Relaxed structures from a DFT study of an adlayer of cod on Si-terminated IrSi(011) (axes b < a < c)

They can include metastable forms and reference structures, such as a clean host or a free molecule. Learned potentials proposed many of the starting structures, and made any amorphous part.

A slab (C24H36Ir48Si48), relaxed in rev-vdW-DF2 with the first 48 atoms held:
156
Lattice="13.176 0 0 -5.5698 11.9409 0 0 0 27.5" pbc="T T F"
Si 6.923 2.416 6
Si -0.296 2.818 6
Si 2.237 5.401 6
Si 8.194 5.803 6
Si -2.449 8.386 6
Si 3.507 8.788 6
Si 6.04 11.371 6
Si -1.179 11.774 6
Ir 0.398 0.6 6.788
Ir 4.62 2.107 6.788
Ir 8.888 3.585 6.788
Ir -0.066 5.092 6.788
Ir 4.201 6.571 6.788
Ir 8.423 8.078 6.788
Ir -0.485 9.556 6.788
Ir 3.737 11.063 6.788
Ir 6.696 0.194 7.05
Ir 10.963 1.672 7.05
Ir 2.009 3.179 7.05
Ir 6.277 4.657 7.05
Ir -2.677 6.164 7.05
Ir 1.59 7.643 7.05
Ir 5.812 9.15 7.05
Ir -3.096 10.628 7.05
Si 2.703 0.961 7.837
Si 8.66 1.364 7.837
Si 11.193 3.947 7.837
Si 3.973 4.349 7.837
Si 6.506 6.932 7.837
Si -0.713 7.334 7.837
Si 1.82 9.917 7.837
Si 7.777 10.319 7.837
Si 12.434 0.724 8.916
Si 5.215 1.126 8.916
Si 7.747 3.709 8.916
Si 0.528 4.111 8.916
Si 3.061 6.694 8.916
Si 9.018 7.096 8.916
Si -1.625 9.68 8.916
Si 4.331 10.082 8.916
Ir 10.131 0.415 9.704
Ir 1.222 1.894 9.704
Ir 5.444 3.401 9.704
Ir 9.712 4.879 9.704
Ir 0.758 6.386 9.704
Ir 5.025 7.864 9.704
Ir -3.929 9.371 9.704
Ir 0.339 10.849 9.704
Ir 7.134 5.954 9.839
Ir 7.5 1.479 9.942
Ir -1.342 3.024 9.948
Ir 2.795 4.441 9.884
Ir -1.872 7.456 9.95
Ir 6.627 10.434 9.92
Ir -2.257 11.929 9.901
Ir 2.466 8.993 9.953
Si 9.52 2.646 10.626
Si 4.83 5.625 10.56
Si 0.144 8.63 10.644
Si 7.296 8.209 10.75
Si -4.55 11.583 10.702
Si 3.525 2.236 10.766
Si -1.226 5.284 10.782
Si 2.602 11.251 10.786
Si 0.088 1.996 11.854
Si 6.039 2.404 11.91
Si 8.655 5.032 11.886
Si 1.29 5.328 11.874
Si 3.926 7.943 11.911
Si -3.324 8.338 11.878
Si -0.772 11.037 11.906
Si 5.182 11.284 11.921
Ir 6.284 4.747 12.272
Ir 10.923 1.695 12.369
Ir 1.552 7.681 12.37
Ir 2.124 3.14 12.549
Ir 3.564 5.679 12.477
Ir -3.108 10.708 12.513
Ir 8.308 2.756 12.6
Ir -1.07 8.737 12.62
Ir 5.909 9.069 12.602
Ir 6.8 0.208 12.708
Ir -2.568 6.174 12.736
Ir 7.447 11.702 12.745
Ir -0.588 4.107 12.791
Ir 7.922 7.176 12.787
Ir 3.231 10.082 12.809
Ir 4.181 1.321 12.853
Si 1.82 0.932 13.412
Si 8.16 9.474 13.41
Si 9.08 0.626 13.493
Si 10.28 3.781 13.528
Si -0.298 6.609 13.495
Si 0.904 9.785 13.512
Si 4.435 3.729 13.602
Si 5.565 6.643 13.6
H 5.245 0.333 14.824
H 1.057 4.175 14.795
H 9.098 6.265 14.848
C 0.015 4.519 14.898
C 10.142 5.907 14.914
H 4.834 10.17 14.872
C 3.792 10.515 14.936
C 0.726 11.922 14.883
C 0.056 6.015 15.247
C 9.389 0.075 15.265
C 10.074 4.405 15.291
C 0.655 10.423 15.273
H 6.946 1.951 15.378
H -0.625 2.544 15.401
C 4.859 4.445 15.373
C 4.977 6.012 15.369
H 3.946 6.413 15.428
H -2.404 7.874 15.445
H 3.091 8.553 15.409
H 10.422 0.354 15.533
H 1.095 6.287 15.508
H 5.866 4.026 15.559
H 9.052 4.177 15.643
H -0.376 10.201 15.601
C 6.987 0.949 15.841
C -0.68 3.551 15.851
C -2.338 6.861 15.882
C 3.059 9.556 15.87
H 7.592 5.536 16.101
H 2.872 4.227 16.226
H 6.155 7.626 16.211
C 8.433 0.678 16.299
C 11.051 3.818 16.314
C -0.882 6.595 16.31
C 1.616 9.849 16.318
H 3.895 2.79 16.363
C 3.905 3.894 16.438
C 5.791 6.634 16.538
H 8.855 1.652 16.599
H 10.639 2.846 16.634
H -0.459 7.564 16.622
H 6.353 1.019 16.749
H 1.191 8.888 16.654
H -0.038 3.502 16.757
H -2.959 6.892 16.802
H 3.688 9.478 16.782
C 7.01 5.831 16.996
H 8.449 0.066 17.215
H 11.042 4.443 17.222
H -0.845 5.963 17.212
H 1.607 10.49 17.214
H 5.141 6.839 17.402
H 7.689 6.508 17.548
C 6.812 4.606 17.849
C 4.265 4.292 17.89
H 4.042 5.359 18.033
C 5.694 3.977 18.247
H 7.76 4.173 18.197
H 3.593 3.749 18.573
H 5.836 3.086 18.868

A slab (C24H36Ir48Si48), relaxed in rev-vdW-DF2 with the first 48 atoms held:
156
Lattice="13.176 0 0 -5.5698 11.9409 0 0 0 27.5" pbc="T T F"
Si 6.923 2.416 6
Si -0.296 2.818 6
Si 2.237 5.401 6
Si 8.194 5.803 6
Si -2.449 8.386 6
Si 3.507 8.788 6
Si 6.04 11.371 6
Si -1.179 11.774 6
Ir 0.398 0.6 6.788
Ir 4.62 2.107 6.788
Ir 8.888 3.585 6.788
Ir -0.066 5.092 6.788
Ir 4.201 6.571 6.788
Ir 8.423 8.078 6.788
Ir -0.485 9.556 6.788
Ir 3.737 11.063 6.788
Ir 6.696 0.194 7.05
Ir 10.963 1.672 7.05
Ir 2.009 3.179 7.05
Ir 6.277 4.657 7.05
Ir -2.677 6.164 7.05
Ir 1.59 7.643 7.05
Ir 5.812 9.15 7.05
Ir -3.096 10.628 7.05
Si 2.703 0.961 7.837
Si 8.66 1.364 7.837
Si 11.193 3.947 7.837
Si 3.973 4.349 7.837
Si 6.506 6.932 7.837
Si -0.713 7.334 7.837
Si 1.82 9.917 7.837
Si 7.777 10.319 7.837
Si 12.434 0.724 8.916
Si 5.215 1.126 8.916
Si 7.747 3.709 8.916
Si 0.528 4.111 8.916
Si 3.061 6.694 8.916
Si 9.018 7.096 8.916
Si -1.625 9.68 8.916
Si 4.331 10.082 8.916
Ir 10.131 0.415 9.704
Ir 1.222 1.894 9.704
Ir 5.444 3.401 9.704
Ir 9.712 4.879 9.704
Ir 0.758 6.386 9.704
Ir 5.025 7.864 9.704
Ir -3.929 9.371 9.704
Ir 0.339 10.849 9.704
Ir 7.134 5.954 9.839
Ir 7.5 1.479 9.942
Ir -1.342 3.024 9.948
Ir 2.795 4.44 9.884
Ir -1.872 7.456 9.949
Ir 6.627 10.434 9.92
Ir -2.257 11.929 9.901
Ir 2.466 8.993 9.953
Si 9.52 2.646 10.627
Si 4.83 5.625 10.559
Si 0.144 8.63 10.643
Si 7.296 8.209 10.749
Si -4.55 11.583 10.702
Si 3.525 2.236 10.767
Si -1.225 5.284 10.782
Si 2.602 11.251 10.786
Si 0.088 1.997 11.854
Si 6.039 2.404 11.91
Si 8.654 5.032 11.885
Si 1.29 5.328 11.874
Si 3.925 7.943 11.91
Si -3.325 8.339 11.878
Si -0.772 11.038 11.906
Si 5.182 11.285 11.92
Ir 6.283 4.747 12.272
Ir 10.923 1.696 12.37
Ir 1.552 7.681 12.369
Ir 3.564 5.678 12.476
Ir -3.107 10.709 12.513
Ir 8.308 2.756 12.601
Ir 2.124 3.14 12.551
Ir -1.07 8.737 12.62
Ir 5.909 9.07 12.601
Ir 6.8 0.208 12.709
Ir -2.568 6.175 12.733
Ir 7.446 11.702 12.745
Ir -0.589 4.107 12.792
Ir 7.922 7.176 12.787
Ir 3.231 10.082 12.807
Ir 4.181 1.322 12.854
Si 1.82 0.932 13.412
Si 8.16 9.474 13.41
Si 9.08 0.626 13.493
Si 10.278 3.783 13.529
Si -0.297 6.608 13.494
Si 0.904 9.784 13.512
Si 4.435 3.73 13.603
Si 5.564 6.645 13.598
H 5.247 0.33 14.826
H 1.052 4.172 14.799
H 9.101 6.276 14.843
C 0.011 4.519 14.9
C 10.143 5.914 14.911
H 4.838 10.17 14.87
C 3.795 10.513 14.934
C 0.728 11.919 14.885
C 0.056 6.015 15.247
C 9.391 0.073 15.264
C 10.069 4.413 15.29
C 0.658 10.419 15.273
H 6.946 1.948 15.383
H -0.634 2.547 15.406
C 4.868 4.448 15.372
C 4.967 6.016 15.365
H 3.932 6.406 15.415
H -2.4 7.879 15.441
H 3.095 8.55 15.405
H 10.425 0.353 15.532
H 5.881 4.042 15.546
H 1.095 6.286 15.507
H 9.046 4.189 15.64
H -0.373 10.197 15.603
C 6.99 0.944 15.844
C -0.687 3.555 15.854
C -2.337 6.867 15.879
C 3.063 9.552 15.867
H 7.592 5.609 16.078
H 6.098 7.658 16.213
C 8.436 0.674 16.3
C 11.044 3.826 16.316
H 2.894 4.207 16.253
C -0.881 6.598 16.309
C 1.62 9.844 16.317
H 3.935 2.78 16.367
C 3.934 3.884 16.449
C 5.766 6.653 16.535
H 8.857 1.648 16.601
H 10.629 2.855 16.637
H -0.457 7.568 16.62
H 1.196 8.882 16.651
H 6.356 1.011 16.753
H -0.047 3.505 16.761
H -2.958 6.9 16.798
H 3.693 9.474 16.779
C 7.009 5.882 16.979
H 8.454 0.06 17.215
H 11.036 4.453 17.222
H -0.846 5.968 17.212
H 1.612 10.484 17.213
H 5.114 6.833 17.403
H 7.674 6.573 17.531
C 6.85 4.646 17.825
C 4.31 4.276 17.898
H 4.066 5.335 18.057
C 5.752 3.99 18.233
H 7.811 4.232 18.158
H 3.662 3.711 18.587
H 5.923 3.097 18.844

A slab (C32H48Ir48Si48), relaxed in rev-vdW-DF2 with the first 48 atoms held:
176
Lattice="13.176 0 0 -5.5698 11.9409 0 0 0 27.5" pbc="T T F"
Si 6.923 2.416 6
Si -0.296 2.818 6
Si 2.237 5.401 6
Si 8.194 5.803 6
Si -2.449 8.386 6
Si 3.507 8.788 6
Si 6.04 11.371 6
Si -1.179 11.774 6
Ir 0.398 0.6 6.788
Ir 4.62 2.107 6.788
Ir 8.888 3.585 6.788
Ir -0.066 5.092 6.788
Ir 4.201 6.571 6.788
Ir 8.423 8.078 6.788
Ir -0.485 9.556 6.788
Ir 3.737 11.063 6.788
Ir 6.696 0.194 7.05
Ir 10.963 1.672 7.05
Ir 2.009 3.179 7.05
Ir 6.277 4.657 7.05
Ir -2.677 6.164 7.05
Ir 1.59 7.643 7.05
Ir 5.812 9.15 7.05
Ir -3.096 10.628 7.05
Si 2.703 0.961 7.837
Si 8.66 1.364 7.837
Si 11.193 3.947 7.837
Si 3.973 4.349 7.837
Si 6.506 6.932 7.837
Si -0.713 7.334 7.837
Si 1.82 9.917 7.837
Si 7.777 10.319 7.837
Si 12.434 0.724 8.916
Si 5.215 1.126 8.916
Si 7.747 3.709 8.916
Si 0.528 4.111 8.916
Si 3.061 6.694 8.916
Si 9.018 7.096 8.916
Si -1.625 9.68 8.916
Si 4.331 10.082 8.916
Ir 10.131 0.415 9.704
Ir 1.222 1.894 9.704
Ir 5.444 3.401 9.704
Ir 9.712 4.879 9.704
Ir 0.758 6.386 9.704
Ir 5.025 7.864 9.704
Ir -3.929 9.371 9.704
Ir 0.339 10.849 9.704
Ir 7.498 1.486 9.947
Ir -1.336 3.02 9.95
Ir 2.796 4.435 9.904
Ir 7.133 5.96 9.851
Ir -1.875 7.456 9.947
Ir 2.467 8.99 9.95
Ir 6.599 10.405 9.904
Ir -2.24 11.931 9.85
Si 9.521 2.652 10.627
Si 4.828 5.623 10.58
Si 0.149 8.623 10.627
Si -4.545 11.594 10.58
Si 3.5 2.23 10.791
Si -1.218 5.282 10.775
Si 7.303 8.2 10.792
Si 2.585 11.252 10.775
Si 0.133 1.959 11.915
Si 6.018 2.396 11.933
Si 8.627 5.072 11.892
Si 1.312 5.278 11.887
Si 3.938 7.93 11.916
Si -3.355 8.367 11.933
Si -0.745 11.042 11.892
Si 5.115 11.248 11.886
Ir 6.282 4.741 12.286
Ir -3.09 10.712 12.286
Ir 10.929 1.68 12.353
Ir 1.557 7.651 12.353
Ir 3.573 5.671 12.515
Ir 7.376 11.641 12.515
Ir 8.302 2.761 12.594
Ir 2.12 3.076 12.62
Ir -1.071 8.732 12.594
Ir 5.924 9.047 12.622
Ir 6.806 0.206 12.713
Ir -2.568 6.177 12.712
Ir -0.591 4.089 12.784
Ir 3.212 10.06 12.785
Ir 4.155 1.29 12.854
Ir 7.959 7.261 12.856
Si 9.078 0.629 13.479
Si 10.27 3.788 13.502
Si -0.295 6.6 13.478
Si 0.898 9.758 13.503
Si 1.769 0.661 13.625
Si 4.429 3.705 13.639
Si 5.574 6.629 13.627
Si 8.233 9.677 13.641
H 5.276 0.308 14.83
H 1.028 4.154 14.806
H 9.077 6.278 14.828
H 4.834 10.124 14.807
C -0.013 4.506 14.892
C 10.124 5.919 14.887
C 3.793 10.476 14.893
C 0.753 11.89 14.889
C 9.408 0.035 15.235
C 0.033 6.005 15.234
C 10.051 4.418 15.267
C 0.68 10.389 15.268
H 6.971 1.913 15.408
H -0.678 2.54 15.399
C 4.783 4.425 15.428
C 5.297 5.912 15.436
H -2.404 7.883 15.406
H 3.128 8.511 15.398
C -4.583 10.398 15.429
C -4.077 11.888 15.434
H 10.446 0.305 15.5
H 1.071 6.275 15.5
H 9.024 4.194 15.607
H -0.347 10.165 15.609
C -0.718 3.548 15.849
H 5.606 3.796 15.814
C 3.087 9.518 15.849
H -3.753 9.774 15.809
H 0.699 0.58 15.878
C 7.019 0.904 15.856
H 2.705 4.798 15.921
H 7.323 5.33 15.888
H 4.507 6.548 15.881
C -2.356 6.874 15.855
H 6.514 10.755 15.937
H -2.046 11.321 15.885
H 3.234 1.116 15.997
H 7.045 7.067 16.007
C 2.794 0.13 16.238
C 6.598 6.084 16.243
C 8.471 0.626 16.293
H 3.247 3.156 16.278
C 11.014 3.832 16.304
C 3.553 4.217 16.324
C -0.905 6.597 16.291
H 7.073 9.117 16.289
C 1.643 9.802 16.304
C 7.37 10.181 16.334
H 8.9 1.594 16.602
H 10.59 2.866 16.629
H -0.476 7.566 16.601
H 1.22 8.836 16.628
H 6.393 0.956 16.772
H -0.079 3.492 16.758
H -2.983 6.926 16.77
H 3.726 9.461 16.758
H 8.498 -0.001 17.198
H 11.005 4.464 17.207
H -0.877 5.97 17.197
H 1.635 10.433 17.207
C 2.677 0.045 17.778
C 3.756 4.619 17.807
C 6.475 5.993 17.782
C 7.58 10.584 17.815
H 3.797 5.719 17.873
H 7.609 11.684 17.881
H 1.881 0.74 18.101
H 5.686 6.696 18.105
H 3.617 0.433 18.207
H 7.418 6.368 18.216
C 6.206 4.615 18.331
C -3.144 10.607 18.33
C 5.004 4.023 18.381
H 2.869 4.298 18.379
C -4.339 10.001 18.383
H 6.7 10.254 18.393
H 7.074 4.064 18.707
H -2.268 10.065 18.702
H 4.932 3.008 18.787
H 8.778 8.985 18.788

A slab (C32H48Ir48Si48), relaxed in rev-vdW-DF2 with the first 48 atoms held:
176
Lattice="13.176 0 0 -5.5698 11.9409 0 0 0 27.5" pbc="T T F"
Si 6.923 2.416 6
Si -0.296 2.818 6
Si 2.237 5.401 6
Si 8.194 5.803 6
Si -2.449 8.386 6
Si 3.507 8.788 6
Si 6.04 11.371 6
Si -1.179 11.774 6
Ir 0.398 0.6 6.788
Ir 4.62 2.107 6.788
Ir 8.888 3.585 6.788
Ir -0.066 5.092 6.788
Ir 4.201 6.571 6.788
Ir 8.423 8.078 6.788
Ir -0.485 9.556 6.788
Ir 3.737 11.063 6.788
Ir 6.696 0.194 7.05
Ir 10.963 1.672 7.05
Ir 2.009 3.179 7.05
Ir 6.277 4.657 7.05
Ir -2.677 6.164 7.05
Ir 1.59 7.643 7.05
Ir 5.812 9.15 7.05
Ir -3.096 10.628 7.05
Si 2.703 0.961 7.837
Si 8.66 1.364 7.837
Si 11.193 3.947 7.837
Si 3.973 4.349 7.837
Si 6.506 6.932 7.837
Si -0.713 7.334 7.837
Si 1.82 9.917 7.837
Si 7.777 10.319 7.837
Si 12.434 0.724 8.916
Si 5.215 1.126 8.916
Si 7.747 3.709 8.916
Si 0.528 4.111 8.916
Si 3.061 6.694 8.916
Si 9.018 7.096 8.916
Si -1.625 9.68 8.916
Si 4.331 10.082 8.916
Ir 10.131 0.415 9.704
Ir 1.222 1.894 9.704
Ir 5.444 3.401 9.704
Ir 9.712 4.879 9.704
Ir 0.758 6.386 9.704
Ir 5.025 7.864 9.704
Ir -3.929 9.371 9.704
Ir 0.339 10.849 9.704
Ir 7.515 1.52 9.851
Ir 11.768 2.915 9.903
Ir 2.86 4.543 9.949
Ir 7.108 5.931 9.947
Ir -1.858 7.491 9.851
Ir 2.396 8.886 9.903
Ir 6.663 10.513 9.949
Ir -2.265 11.901 9.947
Si 3.506 2.287 10.626
Si -1.189 5.26 10.58
Si 7.309 8.258 10.626
Si 2.614 11.23 10.58
Si 9.473 2.621 10.792
Si 4.858 5.607 10.774
Si 0.1 8.592 10.791
Si -4.515 11.578 10.774
Si -0.015 1.927 11.889
Si 6.079 2.496 11.889
Si 8.559 4.973 11.93
Si 1.278 5.428 11.919
Si 3.788 7.897 11.889
Si -3.294 8.466 11.889
Si -0.814 10.943 11.93
Si 5.081 11.398 11.919
Ir 6.769 0.232 12.287
Ir -2.604 6.202 12.287
Ir 2.032 3.152 12.354
Ir 5.835 9.122 12.354
Ir -0.616 4.142 12.514
Ir 3.187 10.113 12.514
Ir 4.121 1.226 12.591
Ir 10.824 1.73 12.619
Ir 7.924 7.196 12.591
Ir 1.451 7.7 12.619
Ir 6.243 4.759 12.708
Ir -3.13 10.729 12.708
Ir 3.517 5.669 12.787
Ir 7.32 11.639 12.787
Ir 8.345 2.818 12.857
Ir -1.028 8.788 12.857
Si 1.864 1.027 13.476
Si 4.223 3.443 13.502
Si 5.667 6.998 13.476
Si 8.026 9.413 13.502
Si 8.778 0.394 13.628
Si 10.417 4.092 13.638
Si -0.594 6.365 13.628
Si 1.044 10.062 13.638
H 12.273 1.191 14.816
H 6.995 3.414 14.818
H 2.9 7.162 14.816
H -2.377 9.384 14.818
C -0.145 0.396 14.898
C 6.225 4.21 14.88
C 3.658 6.367 14.897
C -3.147 10.18 14.879
C 1.196 1.07 15.235
C 4.999 7.04 15.235
C 4.898 3.507 15.264
C 8.701 9.477 15.264
C 10.95 4.681 15.437
H 2.16 4.93 15.405
H 7.732 5.626 15.396
C -1.095 5.775 15.429
C 1.577 10.651 15.437
H 5.964 10.9 15.406
H -1.641 11.597 15.395
C 2.708 11.746 15.429
H 1.005 2.124 15.504
H 4.808 8.094 15.504
H 5.132 2.48 15.602
H 8.936 8.451 15.602
C 6.799 5.242 15.848
H -0.184 5.3 15.837
C -2.573 11.213 15.848
H 3.618 11.272 15.838
H 7.059 1.543 15.858
H 10.033 5.136 15.86
C 3.092 5.319 15.853
H -2.311 7.514 15.859
H 0.659 11.105 15.86
C 6.895 11.29 15.853
H 10.635 2.615 16.032
H -0.849 3.1 15.955
H 1.264 8.585 16.032
H 2.955 9.071 15.955
C 2.132 0.469 16.289
C 7.93 1.024 16.296
H 8.769 1.742 16.261
C 11.326 3.443 16.274
C 3.961 4.131 16.304
C 5.935 6.439 16.289
C -1.44 6.994 16.296
H -0.601 7.712 16.261
C 1.954 9.413 16.273
C 7.765 10.101 16.304
H 2.828 1.268 16.597
H 3.266 3.339 16.63
H 6.631 7.238 16.598
H 7.07 9.309 16.63
H 7.111 4.693 16.762
H 2.77 5.871 16.763
H -2.261 10.664 16.761
H 6.574 11.841 16.763
H 1.555 0.227 17.196
H 4.539 4.389 17.206
H 5.358 6.197 17.196
H -4.832 10.359 17.206
H 6.626 0.201 17.826
C 7.608 0.699 17.777
C 11.312 3.624 17.81
H -2.744 6.173 17.827
C -1.761 6.67 17.777
C 1.939 9.594 17.81
H 10.333 4.05 18.095
H 0.96 10.018 18.094
H 7.511 1.649 18.328
H 11.355 2.62 18.266
H -1.857 7.62 18.328
H 1.983 8.59 18.266
C -0.743 4.459 18.373
C -0.712 5.799 18.396
C 3.058 10.43 18.373
C 3.088 11.77 18.397
H 9.537 0.331 18.816
H 0.112 3.911 18.783
H 0.168 6.299 18.815
H 3.914 9.883 18.784

A slab (C32H48Ir48Si48), relaxed in rev-vdW-DF2 with the first 48 atoms held:
176
Lattice="13.176 0 0 -5.5698 11.9409 0 0 0 27.5" pbc="T T F"
Si 6.923 2.416 6
Si -0.296 2.818 6
Si 2.237 5.401 6
Si 8.194 5.803 6
Si -2.449 8.386 6
Si 3.507 8.788 6
Si 6.04 11.371 6
Si -1.179 11.774 6
Ir 0.398 0.6 6.788
Ir 4.62 2.107 6.788
Ir 8.888 3.585 6.788
Ir -0.066 5.092 6.788
Ir 4.201 6.571 6.788
Ir 8.423 8.078 6.788
Ir -0.485 9.556 6.788
Ir 3.737 11.063 6.788
Ir 6.696 0.194 7.05
Ir 10.963 1.672 7.05
Ir 2.009 3.179 7.05
Ir 6.277 4.657 7.05
Ir -2.677 6.164 7.05
Ir 1.59 7.643 7.05
Ir 5.812 9.15 7.05
Ir -3.096 10.628 7.05
Si 2.703 0.961 7.837
Si 8.66 1.364 7.837
Si 11.193 3.947 7.837
Si 3.973 4.349 7.837
Si 6.506 6.932 7.837
Si -0.713 7.334 7.837
Si 1.82 9.917 7.837
Si 7.777 10.319 7.837
Si 12.434 0.724 8.916
Si 5.215 1.126 8.916
Si 7.747 3.709 8.916
Si 0.528 4.111 8.916
Si 3.061 6.694 8.916
Si 9.018 7.096 8.916
Si -1.625 9.68 8.916
Si 4.331 10.082 8.916
Ir 10.131 0.415 9.704
Ir 1.222 1.894 9.704
Ir 5.444 3.401 9.704
Ir 9.712 4.879 9.704
Ir 0.758 6.386 9.704
Ir 5.025 7.864 9.704
Ir -3.929 9.371 9.704
Ir 0.339 10.849 9.704
Ir 7.498 1.485 9.947
Ir -1.337 3.02 9.95
Ir 2.796 4.435 9.903
Ir 7.132 5.961 9.852
Ir -1.875 7.456 9.946
Ir 2.467 8.99 9.949
Ir 6.598 10.405 9.905
Ir -2.24 11.93 9.85
Si 9.521 2.652 10.627
Si 4.828 5.623 10.58
Si 0.149 8.622 10.625
Si -4.545 11.594 10.58
Si 3.501 2.23 10.789
Si -1.217 5.281 10.774
Si 7.302 8.2 10.794
Si 2.586 11.251 10.774
Si 0.131 1.961 11.917
Si 6.019 2.393 11.931
Si 8.623 5.072 11.89
Si 1.311 5.277 11.888
Si 3.939 7.928 11.918
Si -3.357 8.368 11.932
Si -0.746 11.04 11.891
Si 5.115 11.248 11.887
Ir 6.28 4.738 12.287
Ir -3.091 10.712 12.286
Ir 10.928 1.681 12.355
Ir 1.556 7.65 12.352
Ir 3.573 5.669 12.514
Ir 7.376 11.642 12.515
Ir 8.301 2.76 12.594
Ir 2.119 3.075 12.615
Ir -1.073 8.731 12.59
Ir 5.924 9.048 12.623
Ir 6.804 0.204 12.712
Ir -2.572 6.178 12.707
Ir -0.595 4.092 12.787
Ir 3.212 10.058 12.784
Ir 4.154 1.288 12.851
Ir 7.957 7.262 12.86
Si 9.077 0.628 13.479
Si 10.266 3.792 13.502
Si -0.298 6.601 13.476
Si 0.896 9.756 13.502
Si 1.771 0.664 13.623
Si 4.43 3.701 13.634
Si 5.576 6.622 13.633
Si 8.235 9.681 13.642
H 5.271 0.305 14.827
H 1.019 4.164 14.816
H 9.068 6.293 14.818
H 4.829 10.122 14.808
C -0.022 4.516 14.898
C 10.115 5.932 14.88
C 3.788 10.474 14.893
C 0.748 11.888 14.886
C 9.403 0.032 15.234
C 0.022 6.016 15.235
C 10.038 4.432 15.264
C 0.676 10.387 15.266
H 6.966 1.91 15.405
H -0.692 2.553 15.407
C 4.744 4.419 15.434
C 5.256 5.907 15.433
H -2.413 7.897 15.394
H 3.123 8.508 15.398
C -4.592 10.411 15.43
C -4.08 11.899 15.434
H 10.441 0.303 15.502
H 1.059 6.287 15.504
H 9.009 4.211 15.601
H -0.352 10.163 15.606
H 5.549 3.779 15.846
H 7.347 5.532 15.845
H 4.443 6.53 15.85
C -2.368 6.89 15.847
C 3.082 9.515 15.848
H -3.77 9.785 15.824
H 0.693 0.594 15.868
C 7.014 0.901 15.855
C -0.733 3.561 15.854
H 6.504 10.789 15.905
H -2.054 11.334 15.908
H 3.224 1.129 16.018
H 3.015 3.246 16.034
H 2.729 4.984 15.974
C 2.781 0.142 16.252
C 8.465 0.624 16.292
C 10.999 3.848 16.305
C 3.47 4.224 16.279
C 6.512 6.099 16.293
C -0.918 6.612 16.288
H 6.81 7.163 16.262
H 7.041 9.147 16.269
C 1.639 9.799 16.303
C 7.348 10.207 16.317
H 8.895 1.592 16.602
H 10.573 2.884 16.633
H -0.489 7.581 16.595
H 1.215 8.833 16.627
H 6.387 0.949 16.77
H -0.097 3.507 16.765
H -2.998 6.945 16.76
H 3.721 9.455 16.757
H 10.988 4.483 17.206
H -0.893 5.989 17.196
H 1.629 10.43 17.207
H 2.923 11.937 17.197
C 2.643 0.056 17.791
C 3.654 4.274 17.815
H 6.334 4.56 17.815
C 6.366 5.662 17.772
C 7.537 10.611 17.801
H 7.572 11.712 17.866
H 1.846 0.756 18.102
H 4.46 3.568 18.086
H 3.577 0.441 18.233
H 2.733 3.88 18.277
H 7.272 5.975 18.318
C -3.193 10.62 18.342
C 3.937 5.639 18.386
C 5.137 6.237 18.404
C -4.393 10.023 18.386
H 6.647 10.287 18.366
H -2.325 10.074 18.725
H 3.08 6.178 18.806
H 5.218 7.244 18.829
H 8.714 9.008 18.793
